Relaxed structures from a DFT study of Pt3O4 (Pm-3n)

They can include metastable forms and reference structures, such as a clean host or a free molecule. Learned potentials proposed many of the starting structures, and made any amorphous part.

A crystal (Pt3O4), relaxed in rev-vdW-DF2:
{"group": "Pm-3n", "cell": {"a": 5.623}, "sites": [["O", "8e", 0.25, 0.25, 0.25], ["Pt", "6d", 0, 0.25, 0.5]]}
